Relaxed surfaces of GaTi3N2 (P63/mmc)

Miller indices refer to the conventional cell with roughly a = 3.0 Å, c = 18.1 Å. A slab's termination, or an adsorbate's site, needn't be the most stable one. Unless it was free, the lattice is the bulk crystal's, which may come from another functional.

A (10-10) slab with H added as an adsorbate (16 Ga, 1 H, 32 N and 48 Ti atoms), relaxed in RPBE with the first 48 atoms held:
97
Lattice="6.0737 0 0 0 18.3176 0 0 0 27.85" pbc="T T F"
Ga 0 4.579 6.302
Ga 3.037 4.579 6.302
Ti 1.518 2.36 7.181
Ti 4.555 2.36 7.181
Ti 1.518 6.799 7.181
Ti 4.555 6.799 7.181
N 0 1.176 7.822
N 3.037 1.176 7.822
N 0 7.983 7.822
N 3.037 7.983 7.822
Ga 1.518 4.579 8.802
Ga 4.555 4.579 8.802
Ti 1.518 0.104 8.851
Ti 4.555 0.104 8.851
Ti 1.518 9.055 8.851
Ti 4.555 9.055 8.851
Ti 0 2.42 9.641
Ti 3.037 2.42 9.641
Ti 0 6.739 9.641
Ti 3.037 6.739 9.641
N 0 10.421 9.564
N 3.037 10.421 9.564
N 0 17.056 9.564
N 3.037 17.056 9.564
Ti 1.518 11.433 10.436
Ti 4.555 11.433 10.436
Ti 1.518 16.044 10.436
Ti 4.555 16.044 10.436
N 1.518 1.272 10.53
N 4.555 1.272 10.53
N 1.518 7.887 10.53
N 4.555 7.887 10.53
Ga 0 13.738 11.201
Ga 3.037 13.738 11.201
Ti 0 0.034 11.41
Ti 3.037 0.034 11.41
Ga 0 4.579 11.421
Ga 3.037 4.579 11.421
Ti 0 9.125 11.41
Ti 3.037 9.125 11.41
N 1.518 10.428 12.192
N 4.555 10.428 12.192
N 1.518 17.049 12.192
N 4.555 17.049 12.192
Ti 1.518 2.39 12.257
Ti 4.555 2.39 12.257
Ti 1.518 6.769 12.257
Ti 4.555 6.769 12.257
Ti 0 11.548 13.096
Ti 3.037 11.548 13.096
Ti 0 15.93 13.097
Ti 3.037 15.93 13.097
N 0.001 1.269 13.156
N 3.036 1.269 13.156
N 0 7.89 13.156
N 3.037 7.89 13.156
Ti 1.518 9.187 13.939
Ti 4.555 9.191 13.938
Ga 1.518 13.739 13.923
Ga 4.555 13.738 13.926
Ti 1.518 18.286 13.942
Ti 4.555 18.286 13.939
Ga 1.518 4.58 14.145
Ga 4.555 4.579 14.145
N 3.04 10.429 14.821
N 6.07 10.429 14.821
N 3.039 17.051 14.82
N 6.071 17.051 14.82
Ti 0 2.28 14.908
Ti 3.037 2.28 14.908
Ti 0 6.88 14.908
Ti 3.037 6.88 14.908
Ti 1.518 11.573 15.708
Ti 4.555 11.578 15.727
Ti 1.518 15.899 15.716
Ti 4.555 15.898 15.718
N 1.518 1.27 15.782
N 4.555 1.27 15.78
N 1.518 7.887 15.78
N 4.555 7.889 15.779
Ti 3.038 9.259 16.493
Ti 6.073 9.259 16.493
Ga 0.008 13.732 16.528
Ga 3.029 13.732 16.528
Ti 0.002 18.224 16.492
Ti 3.035 18.224 16.492
N 1.518 10.308 17.495
N 4.555 10.324 17.535
N 1.518 17.158 17.525
N 4.555 17.17 17.527
Ti 0.013 11.498 18.182
Ti 3.023 11.498 18.182
Ti 3.056 15.98 18.162
Ti 6.054 15.98 18.162
Ga 4.555 13.739 19.042
Ga 1.518 13.906 18.964
H 1.518 12.085 19.416

A (10-10) slab with H added as an adsorbate (16 Ga, 1 H, 32 N and 48 Ti atoms), relaxed in RPBE with the first 48 atoms held:
97
Lattice="6.0737 0 0 0 18.3176 0 0 0 27.85" pbc="T T F"
Ga 0 4.579 6.302
Ga 3.037 4.579 6.302
Ti 1.518 2.36 7.181
Ti 4.555 2.36 7.181
Ti 1.518 6.799 7.181
Ti 4.555 6.799 7.181
N 0 1.176 7.822
N 3.037 1.176 7.822
N 0 7.983 7.822
N 3.037 7.983 7.822
Ga 1.518 4.579 8.802
Ga 4.555 4.579 8.802
Ti 1.518 0.104 8.851
Ti 4.555 0.104 8.851
Ti 1.518 9.055 8.851
Ti 4.555 9.055 8.851
Ti 0 2.42 9.641
Ti 3.037 2.42 9.641
Ti 0 6.739 9.641
Ti 3.037 6.739 9.641
N 0 10.421 9.564
N 3.037 10.421 9.564
N 0 17.056 9.564
N 3.037 17.056 9.564
Ti 1.518 11.433 10.436
Ti 4.555 11.433 10.436
Ti 1.518 16.044 10.436
Ti 4.555 16.044 10.436
N 1.518 1.272 10.53
N 4.555 1.272 10.53
N 1.518 7.887 10.53
N 4.555 7.887 10.53
Ga 0 13.738 11.201
Ga 3.037 13.738 11.201
Ti 0 0.034 11.41
Ti 3.037 0.034 11.41
Ga 0 4.579 11.421
Ga 3.037 4.579 11.421
Ti 0 9.125 11.41
Ti 3.037 9.125 11.41
N 1.518 10.428 12.192
N 4.555 10.428 12.192
N 1.518 17.049 12.192
N 4.555 17.049 12.192
Ti 1.518 2.39 12.257
Ti 4.555 2.39 12.257
Ti 1.518 6.769 12.257
Ti 4.555 6.769 12.257
Ti 0 11.549 13.086
Ti 3.037 11.55 13.09
Ti 0 15.927 13.086
Ti 3.037 15.924 13.084
N 0 1.269 13.162
N 3.037 1.27 13.159
N 0 7.89 13.158
N 3.037 7.89 13.159
Ti 1.519 9.194 13.942
Ti 4.555 9.194 13.942
Ga 1.513 13.737 13.925
Ga 4.561 13.737 13.925
Ti 1.519 18.281 13.943
Ti 4.554 18.281 13.943
Ga 1.518 4.578 14.158
Ga 4.556 4.578 14.158
N 0 10.431 14.817
N 3.037 10.43 14.819
N 0 17.044 14.824
N 3.037 17.046 14.813
Ti 0 2.268 14.919
Ti 3.037 2.27 14.915
Ti 0 6.886 14.914
Ti 3.037 6.888 14.916
Ti 1.514 11.577 15.702
Ti 4.559 11.577 15.702
Ti 1.521 15.897 15.688
Ti 4.552 15.897 15.688
N 1.519 1.253 15.791
N 4.554 1.253 15.791
N 1.519 7.9 15.787
N 4.555 7.9 15.787
Ti 0 9.266 16.501
Ti 3.037 9.276 16.508
Ga 3.037 13.734 16.483
Ti 0 18.198 16.506
Ti 3.037 18.206 16.501
Ga 0 13.749 16.569
N 1.524 10.344 17.53
N 4.55 10.344 17.53
N 1.517 17.115 17.525
N 4.556 17.115 17.525
Ti 3.037 15.923 18.124
Ti 0 11.52 18.157
Ti 3.037 11.554 18.158
Ti 0 15.943 18.226
Ga 1.501 13.722 19.057
Ga 4.573 13.722 19.057
H 0 14.918 19.803

A (10-10) slab with Cl added as an adsorbate (1 Cl, 16 Ga, 32 N and 48 Ti atoms), relaxed in RPBE with the first 48 atoms held:
97
Lattice="6.0737 0 0 0 18.3176 0 0 0 27.85" pbc="T T F"
Ga 0 4.579 6.302
Ga 3.037 4.579 6.302
Ti 1.518 2.36 7.181
Ti 4.555 2.36 7.181
Ti 1.518 6.799 7.181
Ti 4.555 6.799 7.181
N 0 1.176 7.822
N 3.037 1.176 7.822
N 0 7.983 7.822
N 3.037 7.983 7.822
Ga 1.518 4.579 8.802
Ga 4.555 4.579 8.802
Ti 1.518 0.104 8.851
Ti 4.555 0.104 8.851
Ti 1.518 9.055 8.851
Ti 4.555 9.055 8.851
Ti 0 2.42 9.641
Ti 3.037 2.42 9.641
Ti 0 6.739 9.641
Ti 3.037 6.739 9.641
N 0 10.421 9.564
N 3.037 10.421 9.564
N 0 17.056 9.564
N 3.037 17.056 9.564
Ti 1.518 11.433 10.436
Ti 4.555 11.433 10.436
Ti 1.518 16.044 10.436
Ti 4.555 16.044 10.436
N 1.518 1.272 10.53
N 4.555 1.272 10.53
N 1.518 7.887 10.53
N 4.555 7.887 10.53
Ga 0 13.738 11.201
Ga 3.037 13.738 11.201
Ti 0 0.034 11.41
Ti 3.037 0.034 11.41
Ga 0 4.579 11.421
Ga 3.037 4.579 11.421
Ti 0 9.125 11.41
Ti 3.037 9.125 11.41
N 1.518 10.428 12.192
N 4.555 10.428 12.192
N 1.518 17.049 12.192
N 4.555 17.049 12.192
Ti 1.518 2.39 12.257
Ti 4.555 2.39 12.257
Ti 1.518 6.769 12.257
Ti 4.555 6.769 12.257
Ti 3.038 11.546 13.1
Ti 6.073 11.546 13.1
Ti 0 15.931 13.105
Ti 3.037 15.931 13.104
N 0.001 1.267 13.155
N 3.036 1.267 13.155
N 3.037 7.892 13.157
N 6.073 7.892 13.157
Ti 1.518 9.186 13.939
Ti 4.555 9.19 13.945
Ga 1.518 13.739 13.904
Ga 4.555 13.736 13.914
Ti 1.518 18.289 13.94
Ti 4.555 18.293 13.935
Ga 1.518 4.58 14.141
Ga 4.555 4.579 14.14
N 3.037 10.435 14.832
N 6.073 10.435 14.832
N 0.003 17.048 14.822
N 3.034 17.048 14.822
Ti 3.037 2.286 14.902
Ti 6.073 2.286 14.902
Ti 3.038 6.873 14.903
Ti 6.072 6.873 14.903
Ti 1.518 11.588 15.717
Ti 4.555 11.576 15.737
Ti 1.518 15.862 15.749
Ti 4.555 15.898 15.721
N 1.518 1.274 15.773
N 4.555 1.274 15.773
N 1.518 7.888 15.768
N 4.555 7.885 15.777
Ti 0.001 9.253 16.481
Ti 3.036 9.253 16.481
Ga 3.078 13.708 16.536
Ga 6.032 13.708 16.536
Ti 0.003 18.231 16.481
Ti 3.033 18.231 16.481
N 1.518 10.319 17.42
N 4.555 10.337 17.542
N 1.518 17.174 17.524
N 4.555 17.182 17.512
Ti 3.053 16.001 18.157
Ti 6.056 16.001 18.157
Ti 0.029 11.417 18.314
Ti 3.007 11.417 18.314
Ga 1.518 13.856 18.808
Ga 4.555 13.725 19.037
Cl 1.518 10.962 20.319

A (10-10) slab with Cl added as an adsorbate (1 Cl, 16 Ga, 32 N and 48 Ti atoms), relaxed in RPBE with the first 48 atoms held:
97
Lattice="6.0737 0 0 0 18.3176 0 0 0 27.85" pbc="T T F"
Ga 0 4.579 6.302
Ga 3.037 4.579 6.302
Ti 1.518 2.36 7.181
Ti 4.555 2.36 7.181
Ti 1.518 6.799 7.181
Ti 4.555 6.799 7.181
N 0 1.176 7.822
N 3.037 1.176 7.822
N 0 7.983 7.822
N 3.037 7.983 7.822
Ga 1.518 4.579 8.802
Ga 4.555 4.579 8.802
Ti 1.518 0.104 8.851
Ti 4.555 0.104 8.851
Ti 1.518 9.055 8.851
Ti 4.555 9.055 8.851
Ti 0 2.42 9.641
Ti 3.037 2.42 9.641
Ti 0 6.739 9.641
Ti 3.037 6.739 9.641
N 0 10.421 9.564
N 3.037 10.421 9.564
N 0 17.056 9.564
N 3.037 17.056 9.564
Ti 1.518 11.433 10.436
Ti 4.555 11.433 10.436
Ti 1.518 16.044 10.436
Ti 4.555 16.044 10.436
N 1.518 1.272 10.53
N 4.555 1.272 10.53
N 1.518 7.887 10.53
N 4.555 7.887 10.53
Ga 0 13.738 11.201
Ga 3.037 13.738 11.201
Ti 0 0.034 11.41
Ti 3.037 0.034 11.41
Ga 0 4.579 11.421
Ga 3.037 4.579 11.421
Ti 0 9.125 11.41
Ti 3.037 9.125 11.41
N 1.518 10.428 12.192
N 4.555 10.428 12.192
N 1.518 17.049 12.192
N 4.555 17.049 12.192
Ti 1.518 2.39 12.257
Ti 4.555 2.39 12.257
Ti 1.518 6.769 12.257
Ti 4.555 6.769 12.257
Ti 0 11.541 13.092
Ti 3.037 11.549 13.091
Ti 0 15.93 13.104
Ti 3.037 15.934 13.103
N 0 1.268 13.157
N 3.037 1.267 13.158
N 0 7.89 13.161
N 3.037 7.891 13.156
Ti 1.517 9.193 13.948
Ti 4.556 9.193 13.948
Ga 1.512 13.737 13.906
Ga 4.562 13.737 13.906
Ti 1.518 18.29 13.939
Ti 4.556 18.29 13.939
Ga 1.518 4.581 14.148
Ga 4.555 4.581 14.148
N 0 10.433 14.828
N 3.037 10.44 14.822
N 0 17.049 14.822
N 3.037 17.042 14.824
Ti 0 2.284 14.907
Ti 3.037 2.28 14.907
Ti 0 6.88 14.914
Ti 3.037 6.884 14.908
Ti 1.516 11.582 15.708
Ti 4.558 11.582 15.708
Ti 1.512 15.877 15.728
Ti 4.561 15.877 15.728
N 1.518 1.268 15.777
N 4.556 1.268 15.777
N 1.519 7.897 15.78
N 4.554 7.897 15.78
Ti 0 9.27 16.499
Ti 3.037 9.256 16.486
Ga 3.037 13.728 16.507
Ti 0 18.225 16.485
Ti 3.037 18.219 16.484
Ga 0 13.685 16.559
N 1.515 10.352 17.489
N 4.559 10.352 17.489
N 1.521 17.159 17.518
N 4.553 17.159 17.518
Ti 3.037 11.524 18.146
Ti 0 15.993 18.165
Ti 3.037 15.972 18.156
Ti 0 11.336 18.46
Ga 1.519 13.758 18.959
Ga 4.554 13.758 18.959
Cl 0 10.445 20.566

A (10-10) slab (6 Ga, 12 N and 18 Ti atoms), relaxed in RPBE:
36
Lattice="3.0369 0 0 0 18.3176 0 0 0 25.22" pbc="T T F"
Ga 0 4.579 7.581
Ti 1.518 2.391 8.471
Ti 1.518 6.768 8.471
N 0 1.21 9.091
N 0 7.949 9.091
Ti 1.518 0.117 10.107
Ga 1.518 4.579 10.145
Ti 1.518 9.042 10.107
N 0 10.422 10.773
N 0 17.055 10.773
Ti 0 2.426 10.936
Ti 0 6.733 10.936
Ti 1.518 11.436 11.65
Ti 1.518 16.04 11.65
N 1.518 1.268 11.806
N 1.518 7.891 11.806
Ga 0 13.738 12.415
Ti 0 0 12.61
Ti 0 9.159 12.61
Ga 0 4.579 12.805
N 1.518 10.427 13.414
N 1.518 17.05 13.414
Ti 1.518 2.277 13.57
Ti 1.518 6.881 13.57
Ti 0 11.585 14.284
Ti 0 15.892 14.284
N 0 1.263 14.447
N 0 7.896 14.447
Ti 1.518 9.276 15.113
Ga 1.518 13.738 15.075
Ti 1.518 18.201 15.113
N 0 10.369 16.129
N 0 17.108 16.129
Ti 1.518 11.55 16.749
Ti 1.518 15.927 16.749
Ga 0 13.738 17.639

A (10-10) slab with H added as an adsorbate (12 Ga, 1 H, 24 N and 36 Ti atoms), relaxed in RPBE with the first 56 atoms held:
73
Lattice="6.0737 0 0 0 18.3176 0 0 0 25.22" pbc="T T F"
Ga 0 4.579 6.331
Ga 3.037 4.579 6.331
Ti 1.518 2.391 7.221
Ti 4.555 2.391 7.221
Ti 1.518 6.768 7.221
Ti 4.555 6.768 7.221
N 0 1.21 7.841
N 3.037 1.21 7.841
N 0 7.949 7.841
N 3.037 7.949 7.841
Ti 1.518 0.117 8.857
Ti 4.555 0.117 8.857
Ga 1.518 4.579 8.895
Ga 4.555 4.579 8.895
Ti 1.518 9.042 8.857
Ti 4.555 9.042 8.857
N 0 10.422 9.523
N 3.037 10.422 9.523
N 0 17.055 9.523
N 3.037 17.055 9.523
Ti 0 2.426 9.686
Ti 3.037 2.426 9.686
Ti 0 6.733 9.686
Ti 3.037 6.733 9.686
Ti 1.518 11.436 10.4
Ti 4.555 11.436 10.4
Ti 1.518 16.04 10.4
Ti 4.555 16.04 10.4
N 1.518 1.268 10.556
N 4.555 1.268 10.556
N 1.518 7.891 10.556
N 4.555 7.891 10.556
Ga 0 13.738 11.165
Ga 3.037 13.738 11.165
Ti 0 0 11.36
Ti 3.037 0 11.36
Ti 0 9.159 11.36
Ti 3.037 9.159 11.36
Ga 0 4.579 11.555
Ga 3.037 4.579 11.555
N 1.518 10.427 12.164
N 4.555 10.427 12.164
N 1.518 17.05 12.164
N 4.555 17.05 12.164
Ti 1.518 2.277 12.32
Ti 4.555 2.277 12.32
Ti 1.518 6.881 12.32
Ti 4.555 6.881 12.32
Ti 0 11.585 13.034
Ti 3.037 11.585 13.034
Ti 0 15.892 13.034
Ti 3.037 15.892 13.034
N 0 1.263 13.197
N 3.037 1.263 13.197
N 0 7.896 13.197
N 3.037 7.896 13.197
Ga 1.512 13.732 13.808
Ga 4.562 13.732 13.807
Ti 1.52 9.281 13.862
Ti 4.554 9.281 13.862
Ti 1.516 18.202 13.863
Ti 4.557 18.202 13.862
N 0 10.349 14.852
N 3.037 10.368 14.883
N 0 17.117 14.88
N 3.037 17.127 14.879
Ti 1.508 11.539 15.513
Ti 4.565 11.539 15.514
Ti 1.535 15.937 15.49
Ti 4.538 15.937 15.49
Ga 6.072 13.906 16.336
Ga 3.036 13.742 16.393
H 0.007 12.12 16.761

A (10-10) slab with H added as an adsorbate (12 Ga, 1 H, 24 N and 36 Ti atoms), relaxed in RPBE with the first 56 atoms held:
73
Lattice="6.0737 0 0 0 18.3176 0 0 0 25.22" pbc="T T F"
Ga 0 4.579 6.331
Ga 3.037 4.579 6.331
Ti 1.518 2.391 7.221
Ti 4.555 2.391 7.221
Ti 1.518 6.768 7.221
Ti 4.555 6.768 7.221
N 0 1.21 7.841
N 3.037 1.21 7.841
N 0 7.949 7.841
N 3.037 7.949 7.841
Ti 1.518 0.117 8.857
Ti 4.555 0.117 8.857
Ga 1.518 4.579 8.895
Ga 4.555 4.579 8.895
Ti 1.518 9.042 8.857
Ti 4.555 9.042 8.857
N 0 10.422 9.523
N 3.037 10.422 9.523
N 0 17.055 9.523
N 3.037 17.055 9.523
Ti 0 2.426 9.686
Ti 3.037 2.426 9.686
Ti 0 6.733 9.686
Ti 3.037 6.733 9.686
Ti 1.518 11.436 10.4
Ti 4.555 11.436 10.4
Ti 1.518 16.04 10.4
Ti 4.555 16.04 10.4
N 1.518 1.268 10.556
N 4.555 1.268 10.556
N 1.518 7.891 10.556
N 4.555 7.891 10.556
Ga 0 13.738 11.165
Ga 3.037 13.738 11.165
Ti 0 0 11.36
Ti 3.037 0 11.36
Ti 0 9.159 11.36
Ti 3.037 9.159 11.36
Ga 0 4.579 11.555
Ga 3.037 4.579 11.555
N 1.518 10.427 12.164
N 4.555 10.427 12.164
N 1.518 17.05 12.164
N 4.555 17.05 12.164
Ti 1.518 2.277 12.32
Ti 4.555 2.277 12.32
Ti 1.518 6.881 12.32
Ti 4.555 6.881 12.32
Ti 0 11.585 13.034
Ti 3.037 11.585 13.034
Ti 0 15.892 13.034
Ti 3.037 15.892 13.034
N 0 1.263 13.197
N 3.037 1.263 13.197
N 0 7.896 13.197
N 3.037 7.896 13.197
Ga 4.555 13.739 13.758
Ti 1.518 9.287 13.868
Ti 4.555 9.28 13.866
Ga 1.518 13.732 13.864
Ti 1.518 18.198 13.864
Ti 4.555 18.188 13.872
N 0.001 10.384 14.88
N 3.036 10.384 14.88
N 3.043 17.102 14.881
N 6.067 17.102 14.881
Ti 4.555 11.58 15.461
Ti 1.518 15.933 15.494
Ti 4.555 15.889 15.489
Ti 1.518 11.554 15.567
Ga 0.021 13.749 16.4
Ga 3.016 13.749 16.4
H 1.518 12.567 17.153

A (10-10) slab with OH added as an adsorbate (12 Ga, 1 H, 24 N, 1 O and 36 Ti atoms), relaxed in RPBE with the first 56 atoms held:
74
Lattice="6.0737 0 0 0 18.3176 0 0 0 25.22" pbc="T T F"
Ga 0 4.579 6.331
Ga 3.037 4.579 6.331
Ti 1.518 2.391 7.221
Ti 4.555 2.391 7.221
Ti 1.518 6.768 7.221
Ti 4.555 6.768 7.221
N 0 1.21 7.841
N 3.037 1.21 7.841
N 0 7.949 7.841
N 3.037 7.949 7.841
Ti 1.518 0.117 8.857
Ti 4.555 0.117 8.857
Ga 1.518 4.579 8.895
Ga 4.555 4.579 8.895
Ti 1.518 9.042 8.857
Ti 4.555 9.042 8.857
N 0 10.422 9.523
N 3.037 10.422 9.523
N 0 17.055 9.523
N 3.037 17.055 9.523
Ti 0 2.426 9.686
Ti 3.037 2.426 9.686
Ti 0 6.733 9.686
Ti 3.037 6.733 9.686
Ti 1.518 11.436 10.4
Ti 4.555 11.436 10.4
Ti 1.518 16.04 10.4
Ti 4.555 16.04 10.4
N 1.518 1.268 10.556
N 4.555 1.268 10.556
N 1.518 7.891 10.556
N 4.555 7.891 10.556
Ga 0 13.738 11.165
Ga 3.037 13.738 11.165
Ti 0 0 11.36
Ti 3.037 0 11.36
Ti 0 9.159 11.36
Ti 3.037 9.159 11.36
Ga 0 4.579 11.555
Ga 3.037 4.579 11.555
N 1.518 10.427 12.164
N 4.555 10.427 12.164
N 1.518 17.05 12.164
N 4.555 17.05 12.164
Ti 1.518 2.277 12.32
Ti 4.555 2.277 12.32
Ti 1.518 6.881 12.32
Ti 4.555 6.881 12.32
Ti 0 11.585 13.034
Ti 3.037 11.585 13.034
Ti 0 15.892 13.034
Ti 3.037 15.892 13.034
N 0 1.263 13.197
N 3.037 1.263 13.197
N 0 7.896 13.197
N 3.037 7.896 13.197
Ti 1.528 9.277 13.847
Ti 4.546 9.277 13.847
Ga 1.551 13.712 13.82
Ga 4.523 13.712 13.82
Ti 1.517 18.214 13.853
Ti 4.557 18.214 13.853
N 0 10.351 14.741
N 3.037 10.381 14.892
N 0 17.137 14.873
N 3.037 17.145 14.861
Ti 1.535 15.967 15.484
Ti 4.539 15.967 15.484
Ti 1.454 11.451 15.663
Ti 4.62 11.451 15.664
Ga 0 13.87 16.134
Ga 3.037 13.721 16.391
O 0 11.058 17.17
H 0 11.588 17.983

A (10-10) slab with OH added as an adsorbate (12 Ga, 1 H, 24 N, 1 O and 36 Ti atoms), relaxed in RPBE with the first 56 atoms held:
74
Lattice="6.0737 0 0 0 18.3176 0 0 0 25.22" pbc="T T F"
Ga 0 4.579 6.331
Ga 3.037 4.579 6.331
Ti 1.518 2.391 7.221
Ti 4.555 2.391 7.221
Ti 1.518 6.768 7.221
Ti 4.555 6.768 7.221
N 0 1.21 7.841
N 3.037 1.21 7.841
N 0 7.949 7.841
N 3.037 7.949 7.841
Ti 1.518 0.117 8.857
Ti 4.555 0.117 8.857
Ga 1.518 4.579 8.895
Ga 4.555 4.579 8.895
Ti 1.518 9.042 8.857
Ti 4.555 9.042 8.857
N 0 10.422 9.523
N 3.037 10.422 9.523
N 0 17.055 9.523
N 3.037 17.055 9.523
Ti 0 2.426 9.686
Ti 3.037 2.426 9.686
Ti 0 6.733 9.686
Ti 3.037 6.733 9.686
Ti 1.518 11.436 10.4
Ti 4.555 11.436 10.4
Ti 1.518 16.04 10.4
Ti 4.555 16.04 10.4
N 1.518 1.268 10.556
N 4.555 1.268 10.556
N 1.518 7.891 10.556
N 4.555 7.891 10.556
Ga 0 13.738 11.165
Ga 3.037 13.738 11.165
Ti 0 0 11.36
Ti 3.037 0 11.36
Ti 0 9.159 11.36
Ti 3.037 9.159 11.36
Ga 0 4.579 11.555
Ga 3.037 4.579 11.555
N 1.518 10.427 12.164
N 4.555 10.427 12.164
N 1.518 17.05 12.164
N 4.555 17.05 12.164
Ti 1.518 2.277 12.32
Ti 4.555 2.277 12.32
Ti 1.518 6.881 12.32
Ti 4.555 6.881 12.32
Ti 0 11.585 13.034
Ti 3.037 11.585 13.034
Ti 0 15.892 13.034
Ti 3.037 15.892 13.034
N 0 1.263 13.197
N 3.037 1.263 13.197
N 0 7.896 13.197
N 3.037 7.896 13.197
Ga 1.518 13.695 13.841
Ga 4.555 13.74 13.781
Ti 1.518 9.286 13.86
Ti 4.555 9.266 13.854
Ti 1.518 18.21 13.856
Ti 4.555 18.206 13.857
N 0.007 10.387 14.836
N 3.03 10.386 14.837
N 3.04 17.123 14.87
N 6.07 17.123 14.87
Ti 4.556 11.562 15.458
Ti 4.555 15.932 15.482
Ti 1.519 15.965 15.495
Ti 1.518 11.347 15.866
Ga 0.004 13.756 16.296
Ga 3.032 13.756 16.297
O 1.517 10.675 17.585
H 1.479 11.032 18.481

A (10-10) slab with Cl added as an adsorbate (1 Cl, 24 Ga, 48 N and 72 Ti atoms), relaxed in r2SCAN with the first 72 atoms held:
145
Lattice="8.9932 0 0 0 18.1177 0 0 0 27.6806" pbc="T T F"
Ga 0 4.529 6.356
Ga 2.998 4.529 6.356
Ga 5.995 4.529 6.356
Ti 1.499 2.34 7.158
Ti 4.497 2.34 7.158
Ti 7.494 2.34 7.158
Ti 1.499 6.718 7.158
Ti 4.497 6.718 7.158
Ti 7.494 6.718 7.158
N 0 1.158 7.801
N 2.998 1.158 7.801
N 5.995 1.158 7.801
N 0 7.901 7.801
N 2.998 7.901 7.801
N 5.995 7.901 7.801
Ti 1.499 0.09 8.81
Ti 4.497 0.09 8.81
Ti 7.494 0.09 8.81
Ga 1.499 4.529 8.776
Ga 4.497 4.529 8.776
Ga 7.494 4.529 8.776
Ti 1.499 8.969 8.81
Ti 4.497 8.969 8.81
Ti 7.494 8.969 8.81
N 0 10.311 9.532
N 2.998 10.311 9.532
N 5.995 10.311 9.532
N 0 16.865 9.532
N 2.998 16.865 9.532
N 5.995 16.865 9.532
Ti 0 2.405 9.586
Ti 2.998 2.405 9.586
Ti 5.995 2.405 9.586
Ti 0 6.654 9.586
Ti 2.998 6.654 9.586
Ti 5.995 6.654 9.586
Ti 1.499 11.339 10.388
Ti 4.497 11.339 10.388
Ti 7.494 11.339 10.388
Ti 1.499 15.837 10.388
Ti 4.497 15.837 10.388
Ti 7.494 15.837 10.388
N 1.499 1.247 10.465
N 4.497 1.247 10.465
N 7.494 1.247 10.465
N 1.499 7.812 10.465
N 4.497 7.812 10.465
N 7.494 7.812 10.465
Ga 0 13.588 11.163
Ga 2.998 13.588 11.163
Ga 5.995 13.588 11.163
Ti 0 0.026 11.344
Ti 2.998 0.026 11.344
Ti 5.995 0.026 11.344
Ga 0 4.529 11.334
Ga 2.998 4.529 11.334
Ga 5.995 4.529 11.334
Ti 0 9.033 11.344
Ti 2.998 9.033 11.344
Ti 5.995 9.033 11.344
N 1.499 10.317 12.113
N 4.497 10.317 12.113
N 7.494 10.317 12.113
N 1.499 16.859 12.113
N 4.497 16.859 12.113
N 7.494 16.859 12.113
Ti 1.499 2.381 12.166
Ti 4.497 2.381 12.166
Ti 7.494 2.381 12.166
Ti 1.499 6.678 12.166
Ti 4.497 6.678 12.166
Ti 7.494 6.678 12.166
Ti -0.001 11.437 13.017
Ti 2.998 11.437 13.017
Ti 5.995 11.441 13.021
Ti 0 15.74 13.025
Ti 2.998 15.74 13.025
Ti 5.995 15.737 13.017
N 0.001 1.258 13.066
N 2.997 1.258 13.066
N 5.995 1.258 13.065
N 2.999 7.8 13.068
N 5.995 7.802 13.065
N 8.992 7.8 13.068
Ti 1.499 9.077 13.834
Ti 4.499 9.083 13.839
Ti 7.492 9.083 13.839
Ga 1.499 13.59 13.821
Ga 4.498 13.587 13.838
Ga 7.493 13.587 13.838
Ti 1.499 18.093 13.839
Ti 4.497 18.099 13.834
Ti 7.494 18.099 13.834
Ga 1.499 4.531 14.014
Ga 4.498 4.53 14.01
Ga 7.493 4.53 14.01
N 0.002 10.315 14.724
N 2.996 10.315 14.724
N 5.995 10.299 14.722
N 0.006 16.872 14.719
N 2.991 16.872 14.719
N 5.995 16.875 14.713
Ti 0.001 2.29 14.786
Ti 2.997 2.29 14.786
Ti 5.995 2.287 14.787
Ti 2.999 6.769 14.788
Ti 5.995 6.774 14.788
Ti 8.992 6.769 14.788
N 1.499 1.258 15.643
N 4.494 1.261 15.642
N 7.497 1.261 15.642
N 1.499 7.8 15.633
N 4.499 7.803 15.647
N 7.492 7.803 15.647
Ti 1.499 11.483 15.599
Ti 4.507 11.457 15.608
Ti 7.484 11.457 15.608
Ti 1.499 15.675 15.637
Ti 4.497 15.718 15.598
Ti 7.494 15.718 15.598
Ti 0.001 9.145 16.351
Ti 2.997 9.145 16.351
Ti 5.995 9.137 16.376
Ga 3.067 13.559 16.386
Ga 5.995 13.593 16.401
Ga 8.924 13.559 16.386
Ti 0.004 18.043 16.359
Ti 2.994 18.043 16.359
Ti 5.995 18.037 16.363
N 1.499 10.219 17.265
N 4.481 10.217 17.386
N 7.51 10.217 17.386
N 1.499 16.987 17.386
N 4.505 16.982 17.367
N 7.486 16.982 17.367
Ti 5.995 11.408 18.014
Ti 3.019 15.814 18.014
Ti 5.995 15.782 18.018
Ti 8.972 15.814 18.014
Ti 0.026 11.305 18.165
Ti 2.972 11.305 18.165
Ga 1.499 13.696 18.554
Ga 4.514 13.585 18.827
Ga 7.477 13.585 18.827
Cl 1.499 10.865 20.128
